Relaxed crystal structures

CdTe (P6422), relaxed in r2SCAN:
{"group": "P6_422", "cell": {"a": 4.561, "c": 10.47}, "sites": [["Cd", "3c", 0.5, 0, 0], ["Te", "3d", 0.5, 0, 0.5]]}

KCd2ScTe4 (P-3m1), relaxed in r2SCAN:
{"group": "P-3m1", "cell": {"a": 4.466, "c": 15.799}, "sites": [["Sc", "1a", 0, 0, 0], ["K", "1b", 0, 0, 0.5], ["Te", "2d", "1/3", "2/3", 0.0957], ["Cd", "2d", "1/3", "2/3", 0.2739], ["Te", "2d", "2/3", "1/3", 0.3475]]}

NaCd2ScTe4 (P-3m1), relaxed in r2SCAN:
{"group": "P-3m1", "cell": {"a": 4.424, "c": 15.195}, "sites": [["Sc", "1a", 0, 0, 0], ["Na", "1b", 0, 0, 0.5], ["Te", "2d", "1/3", "2/3", 0.1006], ["Cd", "2d", "1/3", "2/3", 0.2857], ["Te", "2d", "2/3", "1/3", 0.3655]]}

Cd2AuScTe4 (R-3m), relaxed in r2SCAN:
{"group": "R-3m", "cell": {"a": 4.501, "c": 47.424}, "sites": [["Sc", "3a", 0, 0, 0], ["Au", "3b", 0, 0, 0.5], ["Te", "6c", 0, 0, 0.3018], ["Cd", "6c", 0, 0, 0.242], ["Te", "6c", 0, 0, 0.4458]]}

Cd2AuScTe4 (R3m), relaxed in r2SCAN:
{"group": "R3m", "cell": {"a": 4.494, "c": 47.557}, "sites": [["Sc", "3a", 0, 0, 0], ["Te", "3a", 0, 0, 0.6979], ["Au", "3a", 0, 0, 0.7519], ["Te", "3a", 0, 0, 0.8059], ["Cd", "3a", 0, 0, 0.494], ["Te", "3a", 0, 0, 0.5534], ["Cd", "3a", 0, 0, 0.2423], ["Te", "3a", 0, 0, 0.3017]]}

Cd2AuScTe4 (P-3m1), relaxed in r2SCAN:
{"group": "P-3m1", "cell": {"a": 4.502, "c": 15.807}, "sites": [["Sc", "1a", 0, 0, 0], ["Au", "1b", 0, 0, 0.5], ["Te", "2d", "1/3", "2/3", 0.0947], ["Cd", "2d", "1/3", "2/3", 0.274], ["Te", "2c", 0, 0, 0.3375]]}

CuCd2ScTe4 (R-3m), relaxed in r2SCAN:
{"group": "R-3m", "cell": {"a": 4.49, "c": 46.752}, "sites": [["Sc", "3a", 0, 0, 0], ["Cu", "3b", 0, 0, 0.5], ["Te", "6c", 0, 0, 0.3012], ["Cd", "6c", 0, 0, 0.2407], ["Te", "6c", 0, 0, 0.4482]]}

CuCd2ScTe4 (R3m), relaxed in r2SCAN:
{"group": "R3m", "cell": {"a": 4.418, "c": 43.172}, "sites": [["Sc", "3a", 0, 0, 0], ["Te", "3a", 0, 0, 0.3684], ["Cd", "3a", 0, 0, 0.4344], ["Te", "3a", 0, 0, 0.793], ["Cd", "3a", 0, 0, 0.8589], ["Te", "3a", 0, 0, 0.2175], ["Cu", "3a", 0, 0, 0.2768], ["Te", "3a", 0, 0, 0.6278]]}

AgCd2ScTe4 (R3m), relaxed in r2SCAN:
{"group": "R3m", "cell": {"a": 4.474, "c": 44.653}, "sites": [["Sc", "3a", 0, 0, 0], ["Te", "3a", 0, 0, 0.3666], ["Cd", "3a", 0, 0, 0.4307], ["Te", "3a", 0, 0, 0.7873], ["Cd", "3a", 0, 0, 0.8513], ["Te", "3a", 0, 0, 0.2079], ["Ag", "3a", 0, 0, 0.2686], ["Te", "3a", 0, 0, 0.6307]]}
